Relaxed structures from a DFT study of the gas-phase protolysis NbCl5 + HCOOH → Nb(HCOO)Cl4 + HCl

They can include metastable forms and fragments. Learned potentials proposed many of the starting structures.

A free molecule (1 C, 4 Cl, 1 H, 1 Nb and 2 O atoms, singlet), relaxed in ωB97X-D3(BJ):
9
pbc="F F F"
Nb -0.064 -0.688 0.537
Cl 1.944 0.092 1.346
Cl 0.723 -2.759 0.156
Cl -1.062 -0.648 2.55
Cl -2.028 -1.059 -0.603
O 0.605 0.177 -1.337
C 0.125 1.306 -1.028
H 0.21 2.167 -1.712
O -0.453 1.41 0.09

The reactants' complex (1 C, 5 Cl, 2 H, 1 Nb and 2 O atoms, singlet), relaxed in ωB97X-D3(BJ):
11
pbc="F F F"
Nb 1.108 0.78 -0.132
Cl 2.801 -0.401 0.834
Cl 0.118 1.118 1.939
Cl -0.926 1.647 -1.065
Cl 1.582 -0.061 -2.209
Cl 2.182 2.736 -0.296
O -0.033 -1.152 0.026
C -1.188 -1.513 0.234
H -1.412 -2.573 0.438
O -2.241 -0.754 0.246
H -1.991 0.172 -0.015
